Relaxed crystal structures

Ti5As3 (Pnma), relaxed in r2SCAN:
{"group": "Pnma", "cell": {"a": 9.805, "b": 7.736, "c": 6.737}, "sites": [["Ti", "4c", 0.0018, 0.25, 0.0297], ["Ti", "4c", 0.2311, 0.25, 0.3303], ["Ti", "4c", 0.2904, 0.25, 0.8417], ["Ti", "8d", 0.061, 0.052, 0.699], ["As", "4c", 0.4812, 0.25, 0.0837], ["As", "8d", 0.175, 0.5095, 0.0719]]}

Ag4Al3 (Immm), relaxed in r2SCAN:
{"group": "Immm", "cell": {"a": 3.001, "b": 3.87, "c": 19.688}, "sites": [["Ag", "4i", 0, 0, 0.149], ["Ag", "4i", 0, 0, 0.429], ["Al", "2a", 0, 0, 0], ["Al", "4i", 0, 0, 0.2876]]}

Sb3Te2 (R-3m), relaxed in r2SCAN:
{"group": "R-3m", "cell": {"a": 4.234, "c": 30.979}, "sites": [["Sb", "3a", 0, 0, 0], ["Sb", "6c", 0, 0, 0.1922], ["Te", "6c", 0, 0, 0.3929]]}

Sb3Te2 (P-3m1), relaxed in r2SCAN:
{"group": "P-3m1", "cell": {"a": 4.316, "c": 61.876}, "sites": [["Sb", "2d", "1/3", "2/3", 0.0123], ["Te", "2c", 0, 0, 0.0578], ["Sb", "2d", "2/3", "1/3", 0.0851], ["Te", "2d", "1/3", "2/3", 0.1171], ["Sb", "2c", 0, 0, 0.149], ["Te", "2d", "2/3", "1/3", 0.1763], ["Sb", "2d", "1/3", "2/3", 0.2218], ["Sb", "2c", 0, 0, 0.2464], ["Te", "2d", "2/3", "1/3", 0.2919], ["Sb", "2d", "1/3", "2/3", 0.3192], ["Te", "2c", 0, 0, 0.3512], ["Sb", "2d", "2/3", "1/3", 0.3831], ["Te", "2d", "1/3", "2/3", 0.4104], ["Sb", "2c", 0, 0, 0.4558], ["Sb", "2d", "2/3", "1/3", 0.4803]]}

Sb3Te2 (P-3m1), relaxed in PBEsol:
{"group": "P-3m1", "cell": {"a": 4.302, "c": 57.795}, "sites": [["Sb", "2d", "1/3", "2/3", 0.0133], ["Te", "2c", 0, 0, 0.0541], ["Sb", "2d", "2/3", "1/3", 0.0835], ["Te", "2d", "1/3", "2/3", 0.117], ["Sb", "2c", 0, 0, 0.1504], ["Te", "2d", "2/3", "1/3", 0.1798], ["Sb", "2d", "1/3", "2/3", 0.2206], ["Sb", "2c", 0, 0, 0.2473], ["Te", "2d", "2/3", "1/3", 0.288], ["Sb", "2d", "1/3", "2/3", 0.3174], ["Te", "2c", 0, 0, 0.3509], ["Sb", "2d", "2/3", "1/3", 0.3843], ["Te", "2d", "1/3", "2/3", 0.4137], ["Sb", "2c", 0, 0, 0.4542], ["Sb", "2d", "2/3", "1/3", 0.4808]]}

Mo4N3 (I4/mmm), relaxed in r2SCAN:
{"group": "I4/mmm", "cell": {"a": 4.271, "c": 8.448}, "sites": [["Mo", "4c", 0, 0.5, 0], ["Mo", "4e", 0, 0, 0.2681], ["N", "2a", 0, 0, 0], ["N", "4d", 0, 0.5, 0.25]]}

Mo4N3 (Imm2), relaxed in PBEsol:
{"group": "Imm2", "cell": {"a": 2.841, "b": 7.047, "c": 7.452}, "sites": [["Mo", "2a", 0, 0, 0], ["Mo", "2a", 0, 0, 0.352], ["Mo", "4d", 0, 0.2038, 0.6733], ["N", "2b", 0, 0.5, 0.0637], ["N", "4d", 0, 0.3, 0.3885]]}

Nd (Fm-3m), relaxed in r2SCAN:
{"group": "Fm-3m", "cell": {"a": 5.219}, "sites": [["Nd", "4a", 0, 0, 0]]}
